Relaxed point defects in Ba4HfTiS4Se4 (Cmmm)

Each is one defect in a periodic cell, named by the atoms that it adds and removes. Nearby atoms may have rearranged, and its site needn't be the most stable one. Unless it was free, the lattice is the bulk crystal's, which may come from another functional.

Ti in place of one Se atom (Ba16Hf4S16Se15Ti5, charge +5, atomic moments summing to 0.8 μB), relaxed in r2SCAN:
56
Lattice="0 -6.9 6.899 0 6.9 6.899 -16.4084 0 0" pbc="T T T"
Hf -0.095 0.062 0.082
S -8.298 -1.711 1.739
S -16.25 1.731 1.738
S -8.126 1.694 1.734
Ti -0.243 3.317 3.349
Se -10.902 0.01 3.421
Ti -8.149 -0.02 3.441
Se -5.618 0.002 3.434
Ba -5.979 3.424 3.424
Se -13.845 -3.412 3.497
Ba -10.565 -3.354 3.51
Ba -6.005 -3.401 3.457
Se -2.715 -3.424 3.48
Ti -0.178 -3.437 3.479
Ba -2.355 -0.073 3.482
Se -2.634 3.501 3.507
Ba -14.138 -0.096 3.575
Se -13.825 3.715 3.747
S -8.247 -1.689 5.125
S -8.295 1.699 5.143
S -0.082 -1.746 5.159
S -0.042 1.881 5.19
Ti -12.538 5.148 5.166
S -13.94 6.432 6.466
Se -11.133 3.773 6.591
Ba -2.339 -3.422 6.841
Ba -14.16 -3.331 6.813
Ba -10.55 -0.07 6.796
Ba -6.021 -0.026 6.84
Se -2.63 6.749 6.766
Ba -5.961 -6.893 6.902
Se -10.922 -3.456 6.894
Se -5.555 -3.452 6.88
Hf -8.183 -3.444 6.867
Se -13.82 -0.028 6.887
Se -2.78 -0.049 6.867
Hf -0.162 -0.01 6.895
Hf -8.129 3.444 6.887
Se -5.595 3.401 6.931
Ba -2.417 3.345 6.989
Ba -10.354 -6.721 7.067
Ba -14.318 3.177 7.208
S -8.291 -1.647 8.641
S -8.558 1.696 8.644
S -0.225 1.747 8.644
S -0.032 5.114 8.554
S -0.036 -1.726 8.792
Ba -14.34 0.293 10.103
Ba -10.34 -3.635 10.162
Ti -7.955 -0.018 10.348
Se -5.584 0.063 10.269
Ba -2.386 0.091 10.262
Se -11.214 -0.344 10.703
S -8.191 -1.671 12.019
S -0.032 1.638 12.028
S -8.286 1.691 11.983

Ti in place of one Ba atom (Ba15Hf4S16Se16Ti5, charge +2), relaxed in r2SCAN:
56
Lattice="0 -6.9 6.899 0 6.9 6.899 -16.4084 0 0" pbc="T T T"
Se -2.74 0.015 0.032
S -16.321 -1.684 1.783
S -16.396 1.781 1.81
Se -10.886 -0.059 2.86
Ti -8.197 -0.098 3.248
Se -5.648 0.041 3.266
Ti -16.32 -3.379 3.483
Se -13.757 -3.417 3.508
Se -2.55 -3.404 3.501
Ba -2.263 0.042 3.534
Ba -14.126 0.051 3.502
Ba -10.549 3.428 3.508
Ba -5.876 3.439 3.473
Se -2.572 3.511 3.531
S -8.272 1.664 4.851
S -8.357 -1.696 5.09
S -16.346 -5.126 5.218
S -16.38 -1.705 5.193
S -16.361 1.801 5.205
S -16.291 5.22 5.241
Ba -10.49 -0.033 6.628
Se -10.995 -3.695 6.783
Hf -8.148 -3.494 6.84
Ba -5.99 -0.048 6.799
Se -10.854 3.295 6.841
Hf -8.228 3.382 6.8
Ba -6.003 6.771 6.812
Ba -2.242 -3.366 6.943
Se -2.688 0.012 6.929
Se -5.524 3.236 6.87
Ba -14.084 3.486 6.949
Hf -0.208 -6.835 6.953
Ti -10.985 -6.145 7.033
Se -5.571 -3.481 6.991
Ba -14.225 -3.386 6.965
Se -13.678 0.001 6.995
Hf -16.393 0.056 6.96
Ba -2.241 3.419 6.951
Se -13.358 -6.701 7.086
S -8.604 -5.649 8.068
S -8.404 1.374 8.479
S -8.451 -1.886 8.686
S -16.397 -1.698 8.726
S -16.363 1.795 8.717
S -8.104 4.913 8.692
Se -5.535 -0.072 10.206
Ba -10.461 3.349 10.222
Ba -5.779 3.454 10.226
Ba -2.218 0.052 10.348
Ti -16.394 -3.385 10.41
Se -13.778 -3.395 10.381
Ti -8.001 0.015 10.384
Ba -14.05 0.044 10.502
Se -10.785 0.088 11.516
S -7.937 1.855 11.768
S -8.081 -1.778 11.995

Ti in place of one Ba atom (Ba15Hf4S16Se16Ti5, charge +3, atomic moments summing to 0.6 μB), relaxed in r2SCAN:
56
Lattice="0 -6.9 6.899 0 6.9 6.899 -16.4084 0 0" pbc="T T T"
S -16.319 -1.692 1.75
S -16.368 1.77 1.775
Se -10.912 0 3.002
Ti -8.135 -0.075 3.273
Se -5.635 0.015 3.267
Ba -5.864 3.409 3.429
Ti -16.362 -3.376 3.459
Se -13.755 -3.436 3.482
Se -2.565 -3.412 3.459
Ba -14.157 0.034 3.519
Ba -2.252 0.041 3.503
Ba -10.538 3.496 3.556
S -8.24 1.692 4.848
S -8.352 -1.714 5.076
S -16.35 -5.13 5.189
S -16.393 -1.714 5.16
S -16.366 1.796 5.174
Ba -10.473 -0.03 6.618
Ba -5.957 -0.043 6.731
Hf -8.148 -3.501 6.808
Se -5.55 3.308 6.819
Hf -8.234 3.4 6.805
Ba -6.015 6.768 6.813
Se -2.755 -6.881 6.91
Hf -0.233 -6.841 6.924
Se -10.971 -3.642 6.91
Se -5.587 -3.534 6.905
Ba -14.221 -3.37 6.92
Ba -2.249 -3.371 6.914
Se -2.694 0.012 6.896
Hf -16.406 0.056 6.931
Se -10.841 3.242 6.863
Ba -2.246 3.42 6.911
Ba -14.086 3.477 6.928
Se -13.679 0.003 6.966
Se -13.355 -6.69 7.106
Ti -10.969 -6.059 7.424
S -8.567 -5.614 8.151
S -8.325 1.387 8.459
S -8.357 -1.874 8.674
S -16.398 -1.714 8.683
S -16.37 1.794 8.677
S -8.153 4.952 8.681
Se -5.411 -0.062 10.184
Ba -10.482 3.367 10.22
Ba -5.827 3.444 10.22
Ti -7.767 -0.027 10.281
Ba -2.148 0.043 10.323
Ti -16.379 -3.396 10.379
Se -13.772 -3.386 10.356
Se -2.567 -3.401 10.385
Ba -14.14 0.05 10.405
S -8.087 1.749 11.744
S -8.162 -1.693 11.958
S -16.293 -1.684 12.11
Se -11.021 -0.092 12.07

One Hf vacancy (Ba32Hf7S32Se32Ti8, charge -4), relaxed in r2SCAN:
111
Lattice="0 -13.7999 0 0 -6.9 13.7981 -16.4084 0 0" pbc="T T T"
Ba -14.184 -3.311 0
Ba -2.225 -3.311 -0.001
S 0 -12.054 1.738
S -0.001 -1.75 1.744
S -8.204 -12.086 1.765
S 0 -8.651 1.755
S -8.204 -8.588 1.757
S -8.205 -5.215 1.753
S 0 -5.154 1.76
S -8.205 -1.716 1.768
Ba -14.164 -13.801 3.299
Ba -2.245 -13.8 3.299
Ti 0 -10.491 3.321
Ti -0.001 -3.312 3.333
Ti -8.205 -13.797 3.449
Ba -5.888 -10.35 3.446
Ba -10.521 -10.349 3.446
Ti -8.204 -6.896 3.44
Ba -10.521 -3.448 3.447
Ba -5.888 -3.449 3.446
Se -10.811 -13.799 3.47
Se -5.598 -13.8 3.47
Se -13.741 -10.335 3.451
Se -2.668 -10.334 3.452
Ba -14.183 -6.901 3.461
Se -10.839 -6.898 3.454
Se -5.57 -6.898 3.454
Ba -2.226 -6.901 3.46
Se -13.74 -3.468 3.454
Se -2.669 -3.468 3.455
S -8.204 -15.496 5.148
S 0 -15.546 5.128
S -8.204 -12.098 5.146
S 0 -12.05 5.13
S -8.204 -8.595 5.136
S -8.204 -5.199 5.134
S 0 -8.654 5.152
S 0 -5.149 5.155
Se -13.698 -13.802 6.85
Ba -10.493 -13.799 6.892
Ba -5.916 -13.799 6.892
Se -2.711 -13.802 6.851
Hf 0 -13.799 6.931
Ba -14.201 -10.352 6.895
Se -5.515 -10.351 6.894
Ba -2.207 -10.352 6.894
Se -10.893 -10.349 6.894
Hf -8.204 -10.347 6.895
Se -13.697 -6.902 6.938
Ba -10.492 -6.899 6.896
Ba -5.916 -6.9 6.896
Se -2.711 -6.901 6.939
Hf 0 -6.905 6.858
Ba -14.2 -3.451 6.895
Se -5.515 -3.45 6.893
Ba -2.208 -3.451 6.895
Se -10.893 -3.45 6.894
Hf -8.204 -3.447 6.895
S 0 -15.554 8.634
S 0 -12.05 8.636
S -8.204 -8.599 8.642
S -8.204 -5.201 8.639
S -8.205 -15.498 8.655
S -8.204 -12.103 8.651
S 0 -8.654 8.658
S 0 -5.158 8.662
Se -13.74 -17.235 10.334
Ba -10.52 -17.249 10.341
Ba -5.888 -17.25 10.341
Se -2.669 -17.235 10.335
Ba -14.183 -13.803 10.328
Se -10.839 -13.8 10.334
Se -5.57 -13.801 10.334
Ba -2.226 -13.802 10.328
Se -13.74 -10.37 10.337
Se -2.668 -10.369 10.337
Ba -10.521 -10.349 10.341
Ba -5.888 -10.35 10.341
Se -10.812 -6.899 10.318
Ti -8.204 -6.896 10.34
Se -5.596 -6.899 10.318
Ti -8.204 -13.797 10.35
Ti 0 -17.391 10.456
Ti 0 -10.213 10.467
Ba -14.165 -6.903 10.49
Ba -2.243 -6.903 10.49
S -8.204 -18.98 12.02
S 0 -18.953 12.045
S -8.204 -15.483 12.035
S 0 -15.549 12.029
S -8.204 -12.109 12.031
S 0 -12.053 12.033
S -8.204 -8.613 12.021
S 0 -8.65 12.05
Ba -14.184 -17.392 13.79
Ba -2.224 -17.392 13.789
Se -10.875 -17.212 13.793
Hf -8.204 -17.241 13.794
Se -5.534 -17.212 13.793
Se -13.714 -13.803 13.793
Ba -10.507 -13.799 13.793
Ba -5.902 -13.8 13.793
Se -2.695 -13.801 13.793
Hf 0 -13.802 13.794
Se -10.875 -10.387 13.792
Hf -8.205 -10.354 13.793
Se -5.534 -10.387 13.791
Se -13.506 -6.903 13.792
Ba -10.437 -6.899 13.793
Ba -5.972 -6.9 13.793
Se -2.903 -6.901 13.793
